Relaxed structures: P63/mmc C(0001) on R-3c GaF3(0001)

8 cells of C(0001) on 2 of GaF3(0001), with [11-20] along [11-20]; the film is strained by −1.7% and −1.7% in the plane and +0.2% along its normal. The learned potential PET-MAD placed the film on the substrate, for up to three pairs of terminations. DFT then relaxed up to 6 Å on each side of the interface, with the rest of the substrate held and the rest of the film rigid, and the same atoms of each slab alone.

The interface (C64F54Ga18), relaxed in r2SCAN+rVV10:
136
Lattice="-2.4146 4.1822 0 -7.2437 -4.1822 0 0 0 48" pbc="T T F"
F -2.35 1.768 7.143
F -6.231 1.09 7.351
F -6.627 -2.893 7.735
Ga -5.06 -2.871 8.534
Ga -2.309 1.433 8.806
F -3.035 -0.051 9.585
F -7.895 -0.137 9.696
F -3.34 2.666 9.701
F -5.657 -1.535 9.783
F -5.805 1.536 9.803
F -0.857 1.457 9.883
Ga -4.891 2.735 10.831
Ga -7.169 -1.378 10.882
F -8.748 -1.25 11.947
F -1.539 -0.184 11.909
F -4.158 1.381 11.937
F -6.571 -2.794 11.972
F -3.959 -1.239 11.962
F -6.358 -0.098 11.971
Ga -2.424 4.17 13.043
Ga -4.825 0.012 13.065
F -5.487 -1.394 14.145
F -8.122 0.128 14.145
F -3.293 0.128 14.145
F -5.708 1.266 14.145
F -0.879 1.266 14.145
F -3.072 2.788 14.145
Ga -4.829 -2.788 15.244
Ga -2.415 1.394 15.244
F -6.365 -2.66 16.343
F -3.95 -1.522 16.343
F -6.586 0 16.343
F -1.757 0 16.343
F -3.951 1.522 16.343
F -1.536 2.66 16.343
Ga -7.244 -1.394 17.442
Ga -2.415 -1.394 17.442
F -7.901 -2.788 18.541
F -5.708 -1.266 18.541
F -8.122 -0.128 18.541
F -3.293 -0.128 18.541
F -5.487 1.394 18.541
F -3.293 2.916 18.541
Ga -4.829 0 19.639
Ga 0 0 19.639
F -6.365 -2.916 20.738
F -4.172 -1.394 20.738
F -6.365 0.128 20.738
F -1.536 0.128 20.738
F -3.951 1.266 20.738
F -1.757 2.788 20.738
Ga -4.822 -2.783 21.837
Ga -2.419 1.388 21.802
F -7.886 -0.003 22.926
F -3.107 0.026 22.931
F -0.887 1.496 22.893
F -3.281 2.66 22.884
F -5.727 -1.564 22.974
F -5.707 1.574 22.978
Ga -7.316 -1.433 24.015
Ga -2.346 -1.316 24.012
F -1.451 -0.077 25.018
F -8.846 -1.284 25.091
F -6.4 -0.085 25.053
F -3.877 -1.276 25.222
F -4.128 1.465 25.198
F -6.66 -2.67 25.259
Ga -4.881 0.019 26.025
Ga -9.53 -0.005 26.325
F -8.01 0.114 27.214
F -1.128 -0.252 27.503
F -4.872 0.002 27.723
C -6.668 -3.596 30.407
C -7.876 -2.899 30.412
C -5.461 -2.899 30.422
C -7.875 -1.505 30.406
C -5.46 -1.504 30.44
C -9.084 -0.808 30.411
C -6.668 -0.809 30.42
C -6.668 0.586 30.432
C -1.838 0.586 30.439
C -3.046 2.676 30.438
C -3.045 -1.506 30.466
C -4.253 -0.809 30.468
C -1.839 -0.808 30.453
C -4.253 0.585 30.47
C -5.461 1.281 30.46
C -3.046 1.281 30.452
C -7.866 -2.898 33.809
C -5.451 -2.898 33.813
C -6.659 -2.201 33.807
C -4.246 -2.199 33.816
C -9.075 -0.805 33.808
C -6.66 -0.806 33.81
C -4.246 -0.805 33.818
C -1.831 -0.806 33.815
C -7.868 -0.11 33.809
C -5.454 -0.108 33.816
C -3.039 -0.108 33.818
C -0.625 -0.11 33.811
C -5.453 1.287 33.819
C -3.037 1.286 33.817
C -4.246 1.982 33.817
C -1.829 1.982 33.811
C -6.588 -3.554 37.177
C -6.588 -2.16 37.176
C -4.174 -2.16 37.176
C -7.796 -1.463 37.177
C -5.381 -1.463 37.177
C -2.967 -1.463 37.177
C -7.796 -0.069 37.176
C -5.381 -0.069 37.176
C -2.967 -0.069 37.176
C -0.552 -0.069 37.176
C -6.588 0.628 37.177
C -4.174 0.628 37.177
C -1.759 0.628 37.177
C -4.174 2.022 37.176
C -1.759 2.022 37.176
C -2.967 2.719 37.177
C -7.769 -2.844 40.707
C -5.354 -2.844 40.707
C -6.561 -2.148 40.708
C -4.147 -2.148 40.708
C -8.976 -0.753 40.707
C -6.562 -0.753 40.707
C -4.147 -0.753 40.707
C -1.732 -0.753 40.707
C -7.769 -0.057 40.708
C -5.354 -0.056 40.708
C -2.939 -0.056 40.708
C -0.525 -0.057 40.708
C -5.354 1.338 40.707
C -2.94 1.338 40.707
C -4.147 2.035 40.708
C -1.732 2.035 40.708

The strained slab of P63/mmc C(0001) alone (C64), relaxed in r2SCAN+rVV10:
64
Lattice="-2.4146 4.1822 0 -7.2437 -4.1822 0 0 0 24" pbc="T T F"
C -6.719 -3.62 6.93
C -7.928 -2.923 6.929
C -5.514 -2.925 6.927
C -7.927 -1.528 6.928
C -5.513 -1.53 6.927
C -3.099 -1.53 6.93
C -9.135 -0.832 6.926
C -6.721 -0.833 6.929
C -4.306 -0.833 6.928
C -1.891 -0.832 6.928
C -6.72 0.562 6.929
C -4.306 0.562 6.926
C -1.89 0.562 6.927
C -5.513 1.259 6.928
C -3.098 1.258 6.928
C -3.098 2.653 6.929
C -7.898 -2.91 10.331
C -5.482 -2.909 10.331
C -6.69 -2.213 10.331
C -4.275 -2.213 10.331
C -9.105 -0.819 10.331
C -6.69 -0.818 10.331
C -4.275 -0.82 10.331
C -1.862 -0.82 10.331
C -7.898 -0.122 10.331
C -5.482 -0.122 10.331
C -3.069 -0.123 10.331
C -0.655 -0.122 10.331
C -5.483 1.271 10.331
C -3.069 1.271 10.331
C -4.276 1.968 10.331
C -1.863 1.969 10.331
C -6.667 -3.605 13.736
C -6.667 -2.211 13.736
C -4.252 -2.211 13.736
C -7.874 -1.514 13.736
C -5.459 -1.514 13.736
C -3.045 -1.514 13.736
C -7.874 -0.12 13.736
C -5.459 -0.12 13.736
C -3.045 -0.12 13.736
C -0.63 -0.12 13.736
C -6.667 0.577 13.736
C -4.252 0.577 13.736
C -1.837 0.577 13.736
C -4.252 1.971 13.736
C -1.838 1.971 13.736
C -3.045 2.668 13.736
C -7.847 -2.896 17.266
C -5.433 -2.896 17.266
C -6.64 -2.199 17.267
C -4.225 -2.199 17.267
C -9.054 -0.804 17.266
C -6.64 -0.804 17.266
C -4.225 -0.804 17.266
C -1.811 -0.804 17.266
C -7.847 -0.108 17.267
C -5.432 -0.108 17.267
C -3.018 -0.108 17.267
C -0.603 -0.108 17.267
C -5.433 1.287 17.266
C -3.018 1.287 17.266
C -4.225 1.984 17.267
C -1.81 1.983 17.267

The interface (C64F54Ga18), relaxed in r2SCAN+rVV10:
136
Lattice="-2.4146 4.1822 0 -7.2437 -4.1822 0 0 0 50.4" pbc="T T F"
F -2.761 1.756 7.512
Ga -2.942 1.624 9.214
F -4.866 1.696 9.674
F -6.285 -0.956 9.755
F -3.13 -0.043 9.961
F -1.159 1.669 9.953
F -3.103 3.182 10.218
Ga -7.276 -1.469 11.072
Ga -2.387 -1.306 11.111
F -6.594 -2.882 12.073
F -3.976 -1.255 12.104
F -8.738 -1.246 12.217
F -6.412 -0.147 12.214
F -4.171 1.428 12.18
F -1.612 -0.072 12.317
Ga -4.849 0.008 13.243
Ga -0.009 0.009 13.304
F -5.455 -1.404 14.351
F -8.13 0.139 14.375
F -3.324 0.142 14.367
F -5.721 1.26 14.365
F -0.863 1.294 14.387
F -3.064 2.785 14.373
Ga -4.829 -2.788 15.473
Ga -2.415 1.394 15.473
F -6.365 -2.66 16.572
F -3.95 -1.522 16.572
F -6.586 0 16.572
F -1.757 0 16.572
F -3.951 1.522 16.572
F -1.536 2.66 16.572
Ga -7.244 -1.394 17.671
Ga -2.415 -1.394 17.671
F -7.901 -2.788 18.769
F -5.708 -1.266 18.769
F -8.122 -0.128 18.769
F -3.293 -0.128 18.769
F -5.487 1.394 18.769
F -3.293 2.916 18.769
Ga -4.829 0 19.868
Ga 0 0 19.868
F -6.365 -2.916 20.967
F -4.172 -1.394 20.967
F -6.365 0.128 20.967
F -1.536 0.128 20.967
F -3.951 1.266 20.967
F -1.757 2.788 20.967
Ga -4.829 -2.788 22.066
Ga -2.415 1.394 22.066
F -3.309 2.666 23.14
F -8.112 -2.644 23.153
F -5.691 -1.542 23.179
F -7.869 -0.003 23.177
F -3.116 0.011 23.154
F -5.732 1.553 23.182
Ga -2.432 -1.354 24.236
Ga -7.215 -1.407 24.275
F -1.527 -0.035 25.23
F -8.791 -1.301 25.326
F -4.166 1.407 25.267
F -6.552 -2.813 25.416
F -6.298 -0.203 25.369
F -3.878 -1.265 25.517
Ga -2.467 4.141 26.409
Ga -4.726 0.108 26.466
F -3.575 2.803 27.289
F -3.14 0.343 27.495
F -7.925 -2.97 27.629
F -8.593 -0.634 27.792
F -5.746 0.375 27.835
Ga -2.285 1.878 28.242
F -2.483 1.778 29.94
C -6.436 -3.477 32.635
C -6.435 -2.083 32.62
C -4.019 -2.083 32.61
C -7.644 -1.389 32.64
C -5.228 -1.387 32.605
C -2.812 -1.385 32.636
C -7.644 0.006 32.623
C -5.228 0.009 32.61
C -6.437 0.705 32.612
C -4.02 0.704 32.64
C -2.812 0.01 32.657
C -0.398 0.007 32.669
C -1.605 0.704 32.678
C -4.02 2.098 32.656
C -1.607 2.098 32.678
C -2.814 2.795 32.675
C -6.392 -3.459 35.975
C -7.599 -2.761 35.98
C -5.186 -2.762 35.97
C -7.599 -1.367 35.975
C -5.184 -1.368 35.968
C -2.77 -1.369 35.977
C -8.808 -0.671 35.979
C -6.391 -0.671 35.97
C -3.977 -0.67 35.972
C -1.564 -0.671 35.982
C -6.393 0.723 35.969
C -3.976 0.724 35.977
C -1.562 0.724 35.984
C -5.185 1.419 35.973
C -2.77 1.42 35.982
C -2.771 2.814 35.983
C -6.532 -3.563 39.333
C -6.532 -2.169 39.334
C -4.118 -2.169 39.334
C -7.74 -1.472 39.333
C -5.325 -1.472 39.333
C -2.911 -1.472 39.333
C -7.74 -0.078 39.334
C -5.325 -0.078 39.334
C -2.91 -0.078 39.334
C -0.496 -0.078 39.334
C -6.532 0.619 39.333
C -4.118 0.619 39.333
C -1.703 0.619 39.333
C -4.118 2.013 39.334
C -1.703 2.013 39.334
C -2.911 2.71 39.333
C -6.557 -3.58 42.864
C -7.764 -2.883 42.863
C -5.35 -2.883 42.863
C -7.764 -1.489 42.864
C -5.35 -1.489 42.864
C -2.935 -1.489 42.864
C -8.971 -0.792 42.863
C -6.557 -0.792 42.863
C -4.142 -0.792 42.863
C -1.728 -0.792 42.863
C -6.557 0.602 42.864
C -4.142 0.602 42.864
C -1.728 0.602 42.864
C -5.35 1.299 42.863
C -2.935 1.299 42.863
C -2.935 2.693 42.864
